Relaxed surfaces of Sc2Cu17 (P63/mmc)

Miller indices refer to the conventional cell with roughly a = 8.3 Å, c = 8.2 Å. A slab's termination, or an adsorbate's site, needn't be the most stable one. Unless it was free, the lattice is the bulk crystal's, which may come from another functional.

A (0001) slab (68 Cu and 8 Sc atoms), relaxed in r2SCAN with the first 29 atoms held:
76
Lattice="8.3137 0 0 -4.1569 7.1999 0 0 0 30.03" pbc="T T F"
Cu 0 4.8 12.749
Cu 2.053 1.186 13.399
Cu 6.26 1.186 13.399
Cu 4.157 4.829 13.399
Cu 4.157 0 13.579
Cu -2.078 3.6 13.579
Cu 2.078 3.6 13.579
Cu 0 2.371 13.759
Cu -2.103 6.014 13.759
Cu 2.103 6.014 13.759
Cu 4.157 2.4 14.408
Sc 0 0 15.622
Cu 2.875 0.254 15.622
Cu 5.438 0.254 15.622
Cu 1.657 2.363 15.622
Cu 6.656 2.363 15.622
Cu 2.939 4.583 15.622
Cu 5.375 4.583 15.622
Sc 0 4.8 15.622
Cu 4.157 2.4 16.835
Cu 0 2.371 17.484
Cu -2.103 6.014 17.484
Cu 2.103 6.014 17.484
Cu 4.157 0 17.664
Cu -2.078 3.6 17.664
Cu 2.078 3.6 17.664
Cu 2.053 1.186 17.844
Cu 6.26 1.186 17.844
Cu 4.157 4.829 17.844
Cu 2.875 0.231 7.466
Cu 5.438 0.231 7.466
Cu 1.638 2.375 7.466
Cu 6.676 2.375 7.466
Cu 2.919 4.594 7.466
Cu 5.394 4.594 7.466
Sc 0 4.8 7.714
Sc 0 0 7.957
Cu 4.157 2.4 8.34
Cu 0 2.408 9.331
Cu -2.071 5.996 9.331
Cu 2.071 5.996 9.331
Cu 4.157 0.043 9.488
Cu 2.115 3.579 9.488
Cu 6.198 3.579 9.488
Cu 2.042 1.179 9.674
Cu 6.272 1.179 9.674
Cu 4.157 4.842 9.674
Cu 0 4.8 10.369
Sc 0 0 11.542
Sc 4.157 2.4 11.469
Cu -1.221 2.622 11.538
Cu 1.221 2.622 11.538
Cu -2.497 4.831 11.538
Cu 2.497 4.831 11.538
Cu -1.276 6.947 11.538
Cu 1.276 6.947 11.538
Cu 0 4.8 18.556
Sc 0 0 19.707
Sc 4.157 2.4 19.735
Cu -1.22 2.643 19.699
Cu 1.22 2.643 19.699
Cu -2.478 4.821 19.699
Cu 2.478 4.821 19.699
Cu -1.257 6.935 19.699
Cu 1.257 6.935 19.699
Cu 0 4.8 21.046
Cu 2.117 1.222 21.487
Cu 6.196 1.222 21.487
Cu 4.157 4.755 21.487
Cu 4.157 0.001 21.804
Cu 0 2.322 21.771
Cu 2.079 3.599 21.804
Cu 6.234 3.599 21.804
Cu -2.146 6.039 21.771
Cu 2.146 6.039 21.771
Cu 4.157 2.4 22.36

A (0001) slab (68 Cu and 8 Sc atoms), relaxed in r2SCAN with the first 34 atoms held:
76
Lattice="8.3137 0 0 -4.1569 7.1999 0 0 0 30.5932" pbc="T T F"
Cu 4.157 0 11.716
Cu -2.078 3.6 11.716
Cu 2.078 3.6 11.716
Cu 0 2.371 11.896
Cu -2.103 6.014 11.896
Cu 2.103 6.014 11.896
Cu 4.157 2.4 12.546
Sc 0 0 13.759
Cu 2.875 0.254 13.759
Cu 5.438 0.254 13.759
Cu 1.657 2.363 13.759
Cu 6.656 2.363 13.759
Cu 2.939 4.583 13.759
Cu 5.375 4.583 13.759
Sc 0 4.8 13.759
Cu 4.157 2.4 14.972
Cu 0 2.371 15.622
Cu -2.103 6.014 15.622
Cu 2.103 6.014 15.622
Cu 4.157 0 15.801
Cu -2.078 3.6 15.801
Cu 2.078 3.6 15.801
Cu 2.053 1.186 15.981
Cu 6.26 1.186 15.981
Cu 4.157 4.829 15.981
Cu 0 4.8 16.631
Sc 0 0 17.844
Sc 4.157 2.4 17.844
Cu -1.218 2.617 17.844
Cu 1.218 2.617 17.844
Cu -2.5 4.836 17.844
Cu 2.5 4.836 17.844
Cu -1.281 6.946 17.844
Cu 1.281 6.946 17.844
Cu 4.157 0.063 7.615
Cu 0 2.36 7.598
Cu 2.133 3.569 7.615
Cu 6.181 3.569 7.615
Cu -2.113 6.02 7.598
Cu 2.113 6.02 7.598
Cu 2.064 1.192 7.938
Cu 6.25 1.192 7.938
Cu 4.157 4.817 7.938
Cu 0 4.8 8.333
Sc 4.157 2.4 9.593
Sc 0 0 9.735
Cu -1.217 2.651 9.682
Cu 1.217 2.651 9.682
Cu -2.47 4.82 9.682
Cu 2.47 4.82 9.682
Cu -1.252 6.929 9.682
Cu 1.252 6.929 9.682
Cu 0 4.8 10.823
Cu 2.061 1.19 11.526
Cu 6.253 1.19 11.526
Cu 4.157 4.82 11.526
Cu 0 4.8 19.012
Cu 2.034 1.174 19.698
Cu 6.28 1.174 19.698
Cu 4.157 4.851 19.698
Cu -2.074 3.603 19.884
Cu 2.074 3.603 19.884
Cu 0 7.195 19.884
Cu 0 2.4 20.114
Cu -2.078 6 20.114
Cu 2.078 6 20.114
Cu 4.157 2.4 20.607
Sc 0 0 21.442
Sc 0 4.8 21.673
Cu 2.923 0.293 21.953
Cu 5.391 0.293 21.953
Cu 1.715 2.385 21.953
Cu 6.598 2.385 21.953
Cu 2.949 4.522 21.953
Cu 5.365 4.522 21.953
Cu 4.157 2.4 22.905

A (10-10) slab (68 Cu and 8 Sc atoms), relaxed in r2SCAN with the first 25 atoms held:
76
Lattice="8.1715 0 0 0 8.3137 0 0 0 28.1219" pbc="T T F"
Cu 6.129 1.281 12.033
Cu 6.129 7.032 12.033
Cu 0 0 12.286
Cu 4.086 0 12.286
Sc 2.043 4.157 12.286
Sc 6.129 4.157 12.286
Cu 2.043 1.281 12.54
Cu 2.043 7.032 12.54
Cu 4.266 2.103 13.472
Cu 7.992 2.103 13.472
Cu 4.266 6.21 13.472
Cu 7.992 6.21 13.472
Cu 2.043 2.5 14.65
Cu 2.043 5.814 14.65
Cu 0.83 0 14.686
Cu 3.256 0 14.686
Sc 6.129 0 14.686
Cu 0.18 4.157 14.657
Cu 3.906 4.157 14.657
Cu 6.129 2.939 14.903
Cu 6.129 5.375 14.903
Cu 0 2.078 15.886
Cu 4.086 2.078 15.886
Cu 0 6.235 15.886
Cu 4.086 6.235 15.886
Cu 2.043 1.776 7.449
Cu 2.043 6.537 7.449
Cu 0.27 0 7.537
Cu 3.816 0 7.537
Cu 0.865 4.157 7.703
Cu 3.221 4.157 7.703
Cu 6.129 1.166 7.802
Cu 6.129 7.148 7.802
Sc 6.129 4.157 7.879
Cu 4.121 2.12 8.59
Cu 8.136 2.12 8.59
Cu 4.121 6.194 8.59
Cu 8.136 6.194 8.59
Cu 2.043 2.921 9.685
Cu 2.043 5.393 9.685
Sc 2.043 0 9.791
Cu 4.901 0 9.872
Cu 7.356 0 9.872
Cu 6.129 2.451 9.949
Cu 6.129 5.862 9.949
Cu 4.279 4.157 9.991
Cu 7.979 4.157 9.991
Cu 0.189 2.071 11.078
Cu 3.897 2.071 11.078
Cu 0.189 6.242 11.078
Cu 3.897 6.242 11.078
Cu 2.043 1.237 16.842
Cu 2.043 7.077 16.842
Cu 4.262 0 17.098
Cu 7.996 0 17.098
Cu 6.129 1.742 17.118
Sc 2.043 4.157 17.122
Cu 4.915 4.157 17.141
Cu 7.342 4.157 17.141
Cu 6.129 6.572 17.118
Cu 0.152 2.116 18.323
Cu 3.934 2.116 18.323
Cu 0.152 6.198 18.323
Cu 3.934 6.198 18.323
Sc 6.129 0 19.213
Sc 2.043 0 19.259
Cu 6.129 2.848 19.345
Cu 6.129 5.466 19.345
Cu 0.023 4.157 19.634
Cu 4.063 4.157 19.634
Cu 2.043 2.798 19.735
Cu 2.043 5.515 19.735
Cu 4.122 1.303 20.525
Cu 8.135 1.303 20.525
Cu 4.122 7.01 20.525
Cu 8.135 7.01 20.525

A (10-11) slab (68 Cu and 8 Sc atoms), relaxed in r2SCAN with the first 28 atoms held:
76
Lattice="8.3137 0 0 4.1569 10.8909 0 0 0 25.4989" pbc="T T F"
Cu 2.078 0.686 10.954
Cu 6.235 0.686 10.954
Cu 4.157 6.131 10.954
Sc 4.157 3.012 11.404
Cu 1.218 2.868 11.567
Cu 7.096 2.868 11.567
Cu 2.053 5.212 11.725
Cu 6.26 5.212 11.725
Cu 4.157 0.008 11.995
Sc 8.314 7.664 12.305
Cu 8.314 0.515 12.403
Cu 2.875 7.496 12.495
Cu 5.438 7.496 12.495
Cu 6.26 9.845 12.647
Cu 10.367 9.845 12.647
Cu 8.314 4.699 12.852
Cu 2.5 1.401 13.232
Cu 5.814 1.401 13.232
Cu 4.157 5.167 13.303
Cu 2.078 3.751 13.655
Cu 6.235 3.751 13.655
Cu 4.157 9.197 13.655
Cu 8.314 2.335 14.007
Cu 6.656 6.101 14.078
Cu 9.971 6.101 14.078
Cu 4.157 2.804 14.458
Cu 6.26 8.548 14.664
Cu 10.367 8.548 14.664
Cu 6.934 6.121 7.93
Cu 9.694 6.121 7.93
Cu 4.157 9.741 7.9
Cu 8.314 9.816 8.146
Cu 6.163 8.519 8.237
Cu 10.465 8.519 8.237
Cu 4.157 3.033 8.404
Cu 1.945 0.066 8.636
Cu 6.369 0.066 8.636
Cu 4.157 7.041 8.618
Cu 8.314 7.619 9.145
Cu 2.067 2.507 9.326
Cu 6.246 2.507 9.326
Cu 2.857 4.815 9.352
Cu 5.457 4.815 9.352
Cu 4.157 0.873 9.552
Cu 8.314 1.281 9.812
Sc 8.314 4.768 9.871
Cu 6.241 7.044 10.162
Cu 10.386 7.044 10.162
Cu 7.08 9.382 10.363
Cu 9.547 9.382 10.363
Sc 4.157 9.262 10.459
Cu 1.279 0.011 14.818
Cu 7.034 0.011 14.818
Cu 4.157 6.963 14.927
Sc 8.314 10.703 14.938
Cu 8.314 7.484 15.302
Cu 2.045 2.267 15.558
Cu 6.269 2.267 15.558
Cu 2.913 4.663 15.712
Cu 5.401 4.663 15.712
Sc 8.314 4.522 15.887
Cu 8.314 1.181 16.496
Cu 6.158 6.907 16.458
Cu 10.469 6.907 16.458
Sc 4.157 9.146 16.563
Cu 7.118 9.067 16.914
Cu 9.51 9.067 16.914
Cu 2.353 0.466 17.083
Cu 5.96 0.466 17.083
Sc 4.157 2.799 17.3
Cu 4.157 5.916 17.379
Cu 8.314 6.755 17.638
Cu 1.26 2.742 17.79
Cu 7.054 2.742 17.79
Cu 6.487 5.031 17.905
Cu 10.141 5.031 17.905
